Relaxed structures from a DFT study of Cr on Rh's site at the 1/2⟨110⟩ 60° dislocation in Rh (Fm-3m)

They can include metastable forms and reference structures, such as a clean host or a free molecule. Learned potentials proposed many of the starting structures, and made any amorphous part.

The defect in the dipole's cell (CrRh629, net moment 0.2 μB), relaxed in PBEsol with the first 429 atoms held:
630
Lattice="40.6923 0 -0.6684 1.2043 26.2167 0.6924 0 0 8.0214" pbc="T T T"
Rh 19.523 1.009 -0.283
Rh 21.156 3.115 -0.21
Rh 19.806 7.525 -0.113
Rh 23.121 18.385 0.141
Rh 27.5 18.365 0.097
Rh 2.021 7.829 0.24
Rh 25.531 20.588 0.215
Rh 30.449 20.615 0.274
Rh 27.092 22.721 0.34
Rh 22.22 22.829 0.285
Rh 23.88 24.935 0.37
Rh 31.973 22.773 0.484
Rh 35.343 20.712 0.672
Rh 36.815 22.917 0.705
Rh 2.701 1.299 0.774
Rh 40.088 20.876 0.786
Rh 41.566 23.092 0.764
Rh 7.524 1.367 0.937
Rh 4.237 3.482 0.891
Rh 40.325 14.306 0.942
Rh 38.699 18.637 0.91
Rh 17.13 1.117 1.041
Rh 12.33 1.321 1.006
Rh 9.119 3.534 1.036
Rh 37.264 16.377 1.008
Rh 21.91 0.917 1.071
Rh 18.78 3.206 1.115
Rh 13.991 3.427 1.091
Rh 5.761 5.64 1.101
Rh 34.191 18.426 1.138
Rh 20.435 5.313 1.179
Rh 15.682 5.508 1.171
Rh 10.679 5.668 1.161
Rh 17.535 7.624 1.223
Rh 13.092 7.872 1.235
Rh 8.712 7.89 1.279
Rh 19.139 9.757 1.275
Rh 14.644 9.988 1.295
Rh 10.167 10.113 1.344
Rh 20.701 11.896 1.32
Rh 16.198 12.118 1.341
Rh 4.257 7.856 1.431
Rh 5.706 10.07 1.444
Rh 7.198 12.293 1.428
Rh 11.697 12.292 1.371
Rh 22.263 14.033 1.359
Rh 17.765 14.255 1.383
Rh 13.247 14.443 1.402
Rh 8.709 14.504 1.432
Rh 23.808 16.174 1.398
Rh 19.325 16.389 1.43
Rh 14.805 16.59 1.442
Rh 29.72 18.397 1.384
Rh 2.382 25.305 1.436
Rh 2.685 12.212 1.54
Rh 4.172 14.444 1.496
Rh 1.112 16.556 1.548
Rh 5.676 16.668 1.478
Rh 10.244 16.691 1.451
Rh 25.307 18.332 1.461
Rh 20.916 18.511 1.486
Rh 16.405 18.732 1.489
Rh 2.59 18.792 1.498
Rh 7.199 18.879 1.478
Rh 11.812 18.861 1.483
Rh 22.987 20.644 1.546
Rh 18.137 20.854 1.539
Rh 4.077 21.012 1.474
Rh 13.427 21.012 1.526
Rh 8.749 21.069 1.501
Rh 5.6 23.218 1.488
Rh 7.151 25.407 1.544
Rh 1.209 9.975 1.613
Rh 28.017 20.592 1.568
Rh 24.642 22.739 1.644
Rh 19.818 22.943 1.608
Rh 15.054 23.141 1.586
Rh 10.326 23.24 1.551
Rh 11.919 25.398 1.622
Rh 32.883 20.661 1.745
Rh 29.538 22.744 1.726
Rh 26.279 24.889 1.735
Rh 21.478 25.03 1.687
Rh 16.687 25.248 1.658
Rh 34.413 22.821 1.972
Rh 0.304 1.219 2.051
Rh 1.797 3.434 2.077
Rh 37.731 20.793 2.1
Rh 39.194 23.009 2.075
Rh 40.692 25.222 2.07
Rh 5.11 1.342 2.204
Rh 40.986 18.722 2.196
Rh 9.931 1.367 2.315
Rh 6.673 3.512 2.323
Rh 3.327 5.594 2.303
Rh 41.111 12.137 2.288
Rh 39.531 16.474 2.272
Rh 36.434 18.532 2.334
Rh 19.523 1.009 2.391
Rh 14.732 1.227 2.363
Rh 16.392 3.313 2.441
Rh 11.568 3.517 2.406
Rh 21.156 3.115 2.464
Rh 18.073 5.403 2.511
Rh 13.223 5.612 2.504
Rh 8.193 5.663 2.482
Rh 19.806 7.525 2.561
Rh 15.296 7.746 2.563
Rh 10.905 7.923 2.589
Rh 16.886 9.868 2.619
Rh 31.955 18.4 2.62
Rh 6.492 7.859 2.666
Rh 7.936 10.096 2.723
Rh 12.404 10.082 2.652
Rh 18.446 12.002 2.666
Rh 13.949 12.223 2.691
Rh 9.446 12.31 2.731
Rh 20.013 14.139 2.709
Rh 15.511 14.36 2.73
Rh 4.946 12.263 2.812
Rh 6.442 14.485 2.795
Rh 10.978 14.492 2.751
Rh 21.568 16.268 2.755
Rh 17.072 16.499 2.775
Rh 3.393 16.621 2.843
Rh 7.96 16.694 2.798
Rh 12.528 16.655 2.783
Rh 23.121 18.385 2.815
Rh 27.5 18.365 2.771
Rh 18.676 18.633 2.826
Rh 4.893 18.845 2.82
Rh 14.114 18.809 2.823
Rh 9.506 18.885 2.816
Rh 1.739 20.95 2.801
Rh 6.413 21.054 2.822
Rh 3.238 23.165 2.794
Rh 4.764 25.371 2.82
Rh 2.021 7.829 2.913
Rh 3.464 10.04 2.855
Rh 1.901 14.385 2.884
Rh 25.531 20.588 2.889
Rh 30.449 20.615 2.948
Rh 20.527 20.749 2.879
Rh 15.775 20.943 2.871
Rh 11.086 21.055 2.852
Rh 17.43 23.051 2.935
Rh 7.963 23.243 2.859
Rh 12.687 23.206 2.908
Rh 9.538 25.418 2.928
Rh 27.092 22.721 3.014
Rh 22.22 22.829 2.959
Rh 23.88 24.935 3.044
Rh 19.08 25.14 3.009
Rh 14.3 25.339 2.979
Rh 31.973 22.773 3.157
Rh 35.343 20.712 3.346
Rh 2.701 1.299 3.447
Rh 36.815 22.917 3.379
Rh 41.566 23.092 3.438
Rh 40.088 20.876 3.459
Rh 7.524 1.367 3.611
Rh 4.237 3.482 3.565
Rh 40.325 14.306 3.616
Rh 38.699 18.637 3.584
Rh 21.91 0.917 3.744
Rh 17.13 1.117 3.714
Rh 12.33 1.321 3.679
Rh 9.119 3.534 3.71
Rh 37.264 16.377 3.682
Rh 18.78 3.206 3.788
Rh 13.991 3.427 3.765
Rh 15.682 5.508 3.845
Rh 5.761 5.64 3.775
Rh 10.679 5.668 3.835
Rh 34.191 18.426 3.811
Rh 20.435 5.313 3.852
Rh 17.535 7.624 3.897
Rh 13.092 7.872 3.909
Rh 19.139 9.757 3.949
Rh 8.712 7.89 3.953
Rh 14.644 9.988 3.969
Rh 10.167 10.113 4.018
Rh 20.7 11.896 3.994
Rh 16.198 12.118 4.015
Rh 11.697 12.292 4.044
Rh 22.263 14.033 4.033
Rh 4.257 7.856 4.105
Rh 5.706 10.07 4.117
Rh 7.198 12.293 4.102
Rh 17.765 14.255 4.057
Rh 13.247 14.443 4.076
Rh 8.709 14.504 4.106
Rh 23.808 16.174 4.072
Rh 19.325 16.389 4.104
Rh 14.805 16.59 4.116
Rh 10.244 16.691 4.125
Rh 25.307 18.332 4.135
Rh 29.72 18.397 4.058
Rh 4.077 21.012 4.148
Rh 2.382 25.305 4.11
Rh 2.685 12.212 4.213
Rh 4.172 14.444 4.17
Rh 1.112 16.556 4.222
Rh 5.676 16.668 4.152
Rh 20.916 18.511 4.16
Rh 16.405 18.732 4.162
Rh 2.59 18.792 4.172
Rh 7.199 18.879 4.152
Rh 11.812 18.861 4.156
Rh 22.987 20.644 4.22
Rh 28.017 20.592 4.242
Rh 18.137 20.854 4.213
Rh 13.427 21.012 4.2
Rh 8.749 21.069 4.175
Rh 5.6 23.218 4.161
Rh 10.326 23.24 4.225
Rh 7.151 25.407 4.217
Rh 1.209 9.975 4.286
Rh 24.642 22.739 4.318
Rh 19.818 22.943 4.282
Rh 15.054 23.141 4.26
Rh 16.687 25.248 4.332
Rh 11.919 25.398 4.295
Rh 32.883 20.661 4.419
Rh 29.538 22.744 4.4
Rh 26.279 24.889 4.408
Rh 21.478 25.03 4.36
Rh 34.413 22.821 4.646
Rh 0.304 1.219 4.725
Rh 39.194 23.009 4.749
Rh 40.692 25.222 4.744
Rh 1.797 3.434 4.751
Rh 37.731 20.793 4.774
Rh 5.11 1.342 4.877
Rh 39.531 16.474 4.946
Rh 40.986 18.722 4.87
Rh 14.732 1.227 5.036
Rh 9.931 1.367 4.989
Rh 6.672 3.512 4.996
Rh 3.327 5.594 4.977
Rh 41.111 12.137 4.962
Rh 36.434 18.532 5.008
Rh 19.523 1.009 5.065
Rh 21.156 3.115 5.138
Rh 16.392 3.313 5.115
Rh 11.568 3.517 5.079
Rh 18.073 5.403 5.184
Rh 13.223 5.612 5.177
Rh 8.193 5.663 5.156
Rh 19.806 7.525 5.234
Rh 15.296 7.746 5.237
Rh 6.492 7.859 5.34
Rh 10.905 7.923 5.263
Rh 16.886 9.868 5.293
Rh 12.404 10.082 5.325
Rh 18.446 12.002 5.34
Rh 31.955 18.4 5.294
Rh 7.936 10.096 5.397
Rh 13.949 12.223 5.365
Rh 9.446 12.31 5.404
Rh 20.013 14.139 5.382
Rh 15.511 14.36 5.403
Rh 10.978 14.492 5.425
Rh 21.568 16.268 5.429
Rh 17.072 16.499 5.448
Rh 27.5 18.365 5.445
Rh 3.464 10.04 5.529
Rh 4.946 12.263 5.486
Rh 6.442 14.485 5.469
Rh 3.393 16.621 5.517
Rh 7.96 16.694 5.472
Rh 12.528 16.655 5.456
Rh 23.121 18.385 5.488
Rh 18.676 18.633 5.5
Rh 4.893 18.845 5.494
Rh 14.114 18.809 5.497
Rh 9.506 18.885 5.49
Rh 1.739 20.95 5.475
Rh 15.775 20.943 5.544
Rh 6.413 21.054 5.496
Rh 11.086 21.055 5.526
Rh 3.238 23.165 5.468
Rh 7.963 23.243 5.533
Rh 4.764 25.371 5.494
Rh 2.021 7.829 5.587
Rh 1.901 14.385 5.557
Rh 25.531 20.588 5.563
Rh 30.449 20.615 5.622
Rh 20.527 20.749 5.552
Rh 22.22 22.829 5.633
Rh 17.43 23.051 5.608
Rh 12.687 23.206 5.582
Rh 9.538 25.418 5.602
Rh 27.091 22.721 5.688
Rh 23.88 24.935 5.718
Rh 19.08 25.14 5.682
Rh 14.3 25.339 5.653
Rh 31.973 22.773 5.831
Rh 35.343 20.712 6.02
Rh 2.701 1.299 6.121
Rh 40.088 20.876 6.133
Rh 36.815 22.917 6.052
Rh 41.566 23.092 6.112
Rh 4.237 3.482 6.239
Rh 7.524 1.367 6.284
Rh 40.325 14.306 6.29
Rh 38.699 18.637 6.258
Rh 21.91 0.917 6.418
Rh 17.13 1.117 6.388
Rh 12.33 1.321 6.353
Rh 13.991 3.427 6.438
Rh 9.119 3.534 6.383
Rh 5.761 5.64 6.449
Rh 37.264 16.377 6.356
Rh 18.78 3.206 6.462
Rh 20.435 5.313 6.526
Rh 15.682 5.508 6.518
Rh 10.679 5.668 6.509
Rh 34.191 18.426 6.485
Rh 17.535 7.624 6.571
Rh 8.712 7.89 6.627
Rh 13.092 7.872 6.583
Rh 19.139 9.757 6.622
Rh 14.644 9.988 6.643
Rh 10.167 10.113 6.691
Rh 20.701 11.896 6.667
Rh 16.198 12.118 6.689
Rh 11.697 12.292 6.718
Rh 22.263 14.033 6.706
Rh 17.765 14.255 6.731
Rh 23.808 16.174 6.746
Rh 29.72 18.397 6.731
Rh 4.257 7.856 6.778
Rh 5.706 10.071 6.791
Rh 7.198 12.293 6.775
Rh 4.172 14.444 6.843
Rh 13.247 14.443 6.75
Rh 8.709 14.504 6.78
Rh 19.325 16.389 6.778
Rh 14.805 16.59 6.79
Rh 5.676 16.668 6.826
Rh 10.244 16.691 6.799
Rh 25.307 18.332 6.808
Rh 20.916 18.511 6.834
Rh 16.405 18.732 6.836
Rh 2.59 18.792 6.846
Rh 7.199 18.879 6.826
Rh 11.812 18.861 6.83
Rh 4.077 21.012 6.821
Rh 8.749 21.069 6.848
Rh 5.6 23.218 6.835
Rh 2.382 25.305 6.784
Rh 2.685 12.212 6.887
Rh 1.112 16.556 6.895
Rh 22.987 20.644 6.893
Rh 28.017 20.592 6.915
Rh 18.137 20.854 6.886
Rh 13.427 21.012 6.874
Rh 15.054 23.141 6.934
Rh 10.326 23.24 6.898
Rh 7.151 25.407 6.891
Rh 1.209 9.975 6.96
Rh 24.642 22.739 6.991
Rh 19.818 22.943 6.956
Rh 21.478 25.03 7.035
Rh 16.687 25.248 7.006
Rh 11.919 25.398 6.969
Rh 32.883 20.661 7.092
Rh 29.538 22.743 7.074
Rh 26.279 24.889 7.082
Rh 34.413 22.821 7.319
Rh 0.304 1.219 7.398
Rh 1.797 3.434 7.424
Rh 37.731 20.793 7.447
Rh 39.194 23.009 7.422
Rh 40.692 25.222 7.417
Rh 40.986 18.722 7.544
Rh 5.11 1.342 7.551
Rh 41.111 12.137 7.635
Rh 39.531 16.474 7.62
Rh 14.732 1.227 7.71
Rh 9.931 1.367 7.662
Rh 6.672 3.512 7.67
Rh 3.327 5.594 7.651
Rh 36.434 18.532 7.681
Rh 16.392 3.313 7.788
Rh 11.568 3.517 7.753
Rh 8.193 5.663 7.829
Rh 18.073 5.403 7.858
Rh 13.223 5.612 7.851
Rh 15.296 7.746 7.911
Rh 10.905 7.924 7.936
Rh 6.492 7.859 8.014
Rh 16.886 9.868 7.967
Rh 12.404 10.082 7.999
Rh 18.446 12.002 8.014
Rh 13.949 12.223 8.038
Rh 31.955 18.4 7.967
Rh 7.936 10.096 8.07
Rh 9.446 12.31 8.078
Rh 20.013 14.139 8.057
Rh 15.511 14.36 8.078
Rh 6.442 14.485 8.143
Rh 10.978 14.492 8.1
Rh 21.568 16.268 8.102
Rh 17.072 16.499 8.123
Rh 7.96 16.694 8.146
Rh 12.528 16.655 8.131
Rh 1.739 20.95 8.149
Rh 3.238 23.165 8.142
Rh 3.464 10.04 8.202
Rh 4.946 12.263 8.16
Rh 1.901 14.385 8.232
Rh 3.393 16.621 8.191
Rh 18.676 18.633 8.174
Rh 4.893 18.845 8.168
Rh 14.114 18.809 8.171
Rh 9.506 18.885 8.164
Rh 20.527 20.749 8.227
Rh 15.775 20.943 8.219
Rh 6.413 21.054 8.171
Rh 11.086 21.055 8.2
Rh 7.963 23.243 8.207
Rh 4.764 25.371 8.168
Rh 17.43 23.051 8.283
Rh 12.687 23.206 8.256
Rh 14.3 25.339 8.327
Rh 9.538 25.418 8.276
Rh 19.08 25.14 8.357
Rh 39.639 9.878 -0.3
Rh 29.06 0.85 -0.169
Rh 24.29 0.858 -0.246
Rh 25.886 3.017 -0.176
Rh 22.784 5.244 -0.15
Rh 38.203 7.618 -0.201
Rh 35.093 9.695 -0.169
Rh 36.579 11.947 -0.234
Rh 33.525 14.041 -0.163
Rh 33.827 0.951 -0.06
Rh 30.612 3.045 -0.11
Rh 35.332 3.166 -0.058
Rh 27.469 5.191 -0.123
Rh 32.122 5.274 -0.079
Rh 36.81 5.381 -0.08
Rh 24.4 7.395 -0.106
Rh 29.044 7.378 -0.082
Rh 33.59 7.461 -0.102
Rh 25.971 9.562 -0.076
Rh 30.542 9.555 -0.085
Rh 21.407 9.666 -0.067
Rh 27.505 11.748 -0.057
Rh 32.038 11.801 -0.117
Rh 29.015 13.96 -0.05
Rh 38.6 1.124 0.006
Rh 40.088 3.338 0.003
Rh 22.965 11.813 -0.027
Rh 24.515 13.964 0.006
Rh 26.046 16.141 0.032
Rh 28.686 24.889 0.439
Rh 33.508 24.956 0.602
Rh 0.866 5.543 0.702
Rh 38.301 25.132 0.701
Rh 40.469 7.723 1.048
Rh 38.845 12.043 1.031
Rh 26.673 0.838 1.121
Rh 23.524 3.05 1.141
Rh 37.369 9.779 1.11
Rh 35.792 14.117 1.095
Rh 31.446 0.889 1.229
Rh 28.242 3.007 1.19
Rh 25.13 5.203 1.197
Rh 29.823 5.233 1.228
Rh 34.47 5.306 1.248
Rh 22.098 7.447 1.226
Rh 26.712 7.371 1.233
Cr 31.318 7.41 1.228
Rh 35.911 7.534 1.185
Rh 32.799 9.602 1.208
Rh 34.314 11.877 1.165
Rh 31.267 13.985 1.238
Rh 32.747 16.214 1.195
Rh 36.21 1.034 1.311
Rh 32.968 3.096 1.255
Rh 37.707 3.247 1.305
Rh 39.171 5.462 1.281
Rh 23.685 9.6 1.267
Rh 28.252 9.561 1.251
Rh 25.235 11.762 1.298
Rh 29.771 11.763 1.255
Rh 26.766 13.944 1.319
Rh 28.276 16.159 1.327
Rh 31.099 24.914 1.846
Rh 35.905 25.036 1.998
Rh 24.291 0.859 2.428
Rh 39.639 9.878 2.373
Rh 36.579 11.947 2.44
Rh 38.059 14.211 2.351
Rh 35.003 16.279 2.438
Rh 29.06 0.85 2.506
Rh 25.885 3.017 2.499
Rh 22.785 5.244 2.523
Rh 27.469 5.191 2.547
Rh 33.587 7.462 2.532
Rh 38.202 7.617 2.47
Rh 30.545 9.554 2.55
Rh 35.092 9.696 2.5
Rh 33.525 14.041 2.511
Rh 33.827 0.951 2.612
Rh 30.611 3.044 2.56
Rh 35.332 3.166 2.617
Rh 32.121 5.273 2.556
Rh 36.81 5.381 2.595
Rh 24.4 7.395 2.566
Rh 29.044 7.378 2.552
Rh 25.971 9.562 2.598
Rh 21.407 9.666 2.607
Rh 27.505 11.748 2.617
Rh 22.965 11.813 2.647
Rh 32.038 11.802 2.552
Rh 29.015 13.96 2.621
Rh 30.507 16.183 2.606
Rh 38.6 1.124 2.68
Rh 40.088 3.338 2.676
Rh 24.514 13.964 2.679
Rh 26.045 16.141 2.706
Rh 28.686 24.889 3.112
Rh 33.508 24.956 3.275
Rh 0.866 5.544 3.376
Rh 38.301 25.132 3.374
Rh 40.467 7.723 3.723
Rh 38.845 12.043 3.705
Rh 26.673 0.839 3.795
Rh 23.523 3.05 3.815
Rh 37.371 9.78 3.783
Rh 34.308 11.866 3.839
Rh 35.792 14.116 3.768
Rh 31.445 0.886 3.902
Rh 28.249 3.016 3.862
Rh 32.974 3.087 3.933
Rh 25.126 5.201 3.87
Rh 29.8 5.205 3.902
Rh 34.463 5.309 3.922
Rh 22.1 7.447 3.901
Rh 26.702 7.371 3.911
Rh 31.318 7.41 3.857
Rh 35.92 7.532 3.861
Rh 23.685 9.601 3.94
Rh 28.258 9.556 3.925
Rh 32.815 9.63 3.882
Rh 29.768 11.774 3.932
Rh 31.267 13.99 3.911
Rh 32.747 16.215 3.869
Rh 36.211 1.034 3.984
Rh 37.707 3.247 3.979
Rh 39.171 5.461 3.954
Rh 25.234 11.763 3.971
Rh 26.766 13.943 3.993
Rh 28.277 16.156 4.001
Rh 31.099 24.913 4.519
Rh 35.903 25.038 4.673
Rh 39.639 9.879 5.047
Rh 38.058 14.211 5.025
Rh 24.291 0.859 5.101
Rh 38.202 7.617 5.145
Rh 36.578 11.947 5.114
Rh 35.003 16.279 5.112
Rh 29.059 0.85 5.179
Rh 25.886 3.017 5.172
Rh 30.613 3.043 5.236
Rh 22.784 5.243 5.197
Rh 27.466 5.191 5.223
Rh 32.131 5.251 5.249
Rh 24.401 7.395 5.241
Rh 29.02 7.378 5.245
Rh 33.612 7.462 5.226
Rh 30.536 9.579 5.244
Rh 35.095 9.694 5.176
Rh 32.037 11.805 5.228
Rh 33.526 14.041 5.184
Rh 33.827 0.952 5.287
Rh 35.336 3.165 5.29
Rh 40.088 3.338 5.35
Rh 36.813 5.378 5.269
Rh 25.97 9.565 5.272
Rh 21.406 9.667 5.281
Rh 27.503 11.748 5.291
Rh 22.965 11.813 5.321
Rh 29.015 13.961 5.296
Rh 30.507 16.185 5.28
Rh 38.6 1.124 5.354
Rh 24.514 13.964 5.353
Rh 26.045 16.141 5.38
Rh 28.686 24.889 5.786
Rh 33.507 24.956 5.949
Rh 38.302 25.131 6.048
Rh 0.868 5.543 6.05
Rh 40.467 7.723 6.395
Rh 38.845 12.043 6.378
Rh 35.792 14.116 6.442
Rh 26.673 0.839 6.469
Rh 23.523 3.05 6.489
Rh 28.249 3.016 6.54
Rh 25.126 5.201 6.545
Rh 35.921 7.533 6.528
Rh 37.372 9.781 6.457
Rh 34.308 11.867 6.516
Rh 32.747 16.215 6.543
Rh 31.445 0.886 6.577
Rh 32.974 3.087 6.599
Rh 29.8 5.205 6.574
Rh 34.463 5.311 6.595
Rh 39.171 5.461 6.629
Rh 22.1 7.447 6.573
Rh 26.702 7.371 6.578
Rh 31.317 7.409 6.624
Rh 23.685 9.601 6.614
Rh 28.258 9.556 6.598
Rh 32.815 9.63 6.553
Rh 25.234 11.763 6.646
Rh 29.769 11.774 6.599
Rh 31.267 13.99 6.586
Rh 36.211 1.034 6.659
Rh 37.708 3.247 6.654
Rh 26.766 13.944 6.667
Rh 28.276 16.156 6.674
Rh 31.099 24.913 7.193
Rh 35.904 25.037 7.345
Rh 38.059 14.211 7.699
Rh 35.002 16.279 7.785
Rh 30.507 16.183 7.955

The defect in the perfect supercell (CrRh242, net moment 0.3 μB), relaxed in PBEsol with the first 36 atoms held:
243
Lattice="20.8401 0 1.3369 11.5778 19.6482 1.3369 0 0 8.0214" pbc="T T T"
Rh 6.947 6.549 1.337
Rh 8.49 8.733 1.337
Rh 7.719 4.366 2.674
Rh 9.262 6.549 2.674
Rh 6.175 8.733 2.674
Rh 10.806 8.733 2.674
Rh 16.981 10.916 2.674
Rh 21.612 10.916 2.674
Rh 18.525 13.099 2.674
Rh 20.068 15.282 2.674
Rh 6.947 6.549 4.011
Rh 8.49 8.733 4.011
Rh 19.296 10.916 4.011
Rh 20.84 13.099 4.011
Rh 7.719 4.366 5.348
Rh 9.262 6.549 5.348
Rh 6.175 8.733 5.348
Rh 10.806 8.733 5.348
Rh 16.981 10.916 5.348
Rh 21.612 10.916 5.348
Rh 18.525 13.099 5.348
Rh 20.068 15.282 5.348
Rh 6.947 6.549 6.685
Rh 8.49 8.733 6.685
Rh 19.296 10.916 6.685
Rh 20.84 13.099 6.685
Rh 7.719 4.366 8.021
Rh 9.262 6.549 8.021
Rh 6.175 8.733 8.021
Rh 10.806 8.733 8.021
Rh 16.981 10.916 8.021
Rh 21.612 10.916 8.021
Rh 18.525 13.099 8.021
Rh 20.068 15.282 8.021
Rh 19.296 10.916 9.358
Rh 20.84 13.099 9.358
Rh 2.319 0 1.34
Rh 6.944 0 1.338
Rh 11.579 0 1.336
Rh 16.239 0.001 1.318
Rh 3.858 2.183 1.336
Rh 8.491 2.182 1.337
Rh 13.126 2.181 1.337
Rh 17.762 2.154 1.318
Rh 5.403 4.367 1.337
Rh 10.035 4.366 1.337
Rh 14.669 4.363 1.338
Rh 11.578 6.549 1.337
Rh 16.21 6.548 1.336
Rh 13.122 8.732 1.337
Rh 10.034 10.917 1.337
Rh 14.665 10.917 1.337
Rh 11.577 13.101 1.336
Rh 13.118 15.286 1.337
Rh 18.525 0.001 2.626
Rh 4.63 0 2.674
Rh 9.264 -0.001 2.675
Rh 13.889 0 2.678
Rh 1.54 2.179 2.673
Rh 6.175 2.184 2.673
Rh 10.807 2.184 2.674
Rh 15.445 2.178 2.674
Rh 20.066 2.18 2.675
Rh 3.087 4.366 2.674
Rh 12.351 4.366 2.673
Rh 16.979 4.37 2.678
Rh 21.61 4.363 2.672
Rh 4.631 6.549 2.674
Rh 13.893 6.549 2.673
Rh 18.525 6.548 2.673
Rh 23.155 6.549 2.674
Rh 15.438 8.73 2.674
Rh 20.069 8.733 2.674
Rh 24.7 8.733 2.674
Rh 7.718 10.916 2.674
Rh 12.349 10.918 2.675
Rh 26.243 10.916 2.674
Rh 9.261 13.101 2.673
Rh 13.894 13.1 2.673
Rh 23.156 13.099 2.674
Rh 27.788 13.1 2.674
Rh 10.807 15.279 2.678
Rh 15.437 15.283 2.673
Rh 24.7 15.284 2.674
Rh 29.332 15.29 2.672
Rh 12.342 17.471 2.675
Rh 16.98 17.465 2.674
Rh 21.613 17.465 2.674
Rh 26.25 17.47 2.672
Rh 30.864 17.495 2.656
Rh 2.32 0 4.007
Rh 6.945 0.001 4.01
Rh 11.579 0 4.011
Rh 16.217 0.001 4.01
Rh 20.832 0 4.011
Rh 3.858 2.184 4.011
Rh 8.49 2.183 4.011
Rh 13.124 2.184 4.01
Rh 17.754 2.175 4.011
Rh 5.403 4.367 4.011
Rh 10.035 4.367 4.011
Rh 14.665 4.364 4.011
Rh 19.294 4.362 4.01
Rh 16.21 6.548 4.011
Rh 20.84 6.548 4.011
Rh 11.578 6.55 4.011
Rh 13.121 8.734 4.011
Rh 17.754 8.733 4.011
Rh 22.384 8.733 4.011
Rh 10.033 10.916 4.011
Rh 14.666 10.915 4.011
Rh 23.928 10.916 4.011
Rh 11.577 13.101 4.011
Rh 16.209 13.099 4.011
Rh 25.472 13.1 4.011
Rh 13.122 15.285 4.011
Rh 17.752 15.282 4.011
Rh 22.384 15.282 4.011
Rh 27.017 15.286 4.009
Rh 14.663 17.465 4.011
Rh 19.297 17.465 4.011
Rh 23.929 17.465 4.011
Rh 28.561 17.47 4.013
Rh 4.63 0.001 5.348
Rh 9.265 0 5.347
Rh 13.89 0 5.344
Rh 1.538 2.179 5.349
Rh 6.174 2.184 5.348
Rh 10.807 2.183 5.348
Rh 15.445 2.178 5.347
Rh 20.066 2.179 5.345
Rh 3.087 4.365 5.347
Rh 12.351 4.366 5.348
Rh 16.98 4.37 5.344
Rh 21.61 4.363 5.349
Rh 4.631 6.549 5.347
Rh 13.893 6.549 5.348
Rh 18.526 6.548 5.348
Rh 23.155 6.549 5.347
Rh 15.438 8.73 5.347
Rh 20.069 8.733 5.348
Rh 24.7 8.733 5.348
Rh 7.718 10.916 5.348
Rh 12.349 10.918 5.347
Rh 26.243 10.916 5.348
Rh 9.262 13.101 5.348
Rh 13.894 13.1 5.348
Rh 23.156 13.099 5.348
Rh 27.787 13.101 5.348
Rh 10.808 15.279 5.344
Rh 15.436 15.283 5.348
Rh 24.701 15.283 5.348
Rh 29.333 15.287 5.348
Rh 12.343 17.471 5.347
Rh 16.98 17.465 5.348
Rh 21.612 17.464 5.348
Rh 26.247 17.47 5.348
Rh 30.873 17.474 5.347
Rh 18.524 0 5.395
Rh 2.31 0.001 6.684
Rh 6.946 0 6.685
Rh 11.58 0 6.686
Rh 16.239 0.001 6.703
Rh 20.81 0 6.703
Rh 3.855 2.182 6.684
Rh 8.491 2.182 6.684
Rh 13.126 2.181 6.684
Rh 17.763 2.154 6.702
Rh 5.402 4.366 6.684
Rh 10.034 4.366 6.685
Rh 14.669 4.363 6.684
Rh 19.295 4.359 6.686
Rh 11.578 6.549 6.684
Rh 16.21 6.548 6.685
Rh 20.839 6.548 6.684
Rh 13.122 8.732 6.685
Rh 17.753 8.732 6.685
Rh 22.384 8.733 6.684
Rh 10.033 10.917 6.685
Rh 14.665 10.916 6.685
Rh 23.928 10.915 6.685
Rh 11.577 13.101 6.686
Rh 16.209 13.1 6.685
Rh 25.472 13.1 6.685
Rh 13.118 15.286 6.684
Rh 17.752 15.283 6.685
Rh 22.384 15.282 6.685
Rh 27.017 15.286 6.686
Rh 14.661 17.468 6.684
Rh 19.296 17.466 6.685
Rh 23.929 17.465 6.685
Rh 28.561 17.469 6.684
Rh 4.629 0 8.02
Rh 9.263 0 8.021
Rh 13.9 0 8.022
Cr 18.525 0 8.021
Rh 1.538 2.18 8.019
Rh 6.174 2.183 8.021
Rh 10.807 2.183 8.021
Rh 15.439 2.183 8.021
Rh 20.046 2.152 8.02
Rh 3.087 4.365 8.022
Rh 12.351 4.365 8.021
Rh 16.984 4.36 8.021
Rh 21.616 4.372 8.021
Rh 4.632 6.55 8.022
Rh 13.894 6.548 8.021
Rh 18.525 6.545 8.021
Rh 23.155 6.549 8.021
Rh 15.438 8.732 8.021
Rh 20.068 8.732 8.021
Rh 24.698 8.731 8.022
Rh 7.719 10.917 8.022
Rh 12.349 10.917 8.021
Rh 26.244 10.916 8.021
Rh 9.262 13.104 8.022
Rh 13.893 13.101 8.021
Rh 23.156 13.099 8.021
Rh 27.788 13.101 8.021
Rh 10.803 15.288 8.021
Rh 15.436 15.284 8.022
Rh 24.7 15.283 8.021
Rh 29.332 15.29 8.024
Rh 12.348 17.466 8.022
Rh 16.98 17.466 8.022
Rh 21.613 17.465 8.022
Rh 26.249 17.469 8.024
Rh 30.865 17.495 8.04
Rh 20.81 0 9.34
Rh 19.295 4.359 9.356
Rh 20.839 6.548 9.358
Rh 17.753 8.732 9.358
Rh 22.383 8.732 9.359
Rh 23.929 10.918 9.358
Rh 16.209 13.1 9.358
Rh 25.472 13.1 9.358
Rh 17.753 15.283 9.358
Rh 22.384 15.283 9.358
Rh 27.011 15.277 9.359
Rh 14.661 17.468 9.359
Rh 19.296 17.466 9.359
Rh 23.932 17.466 9.359
Rh 28.581 17.497 9.359
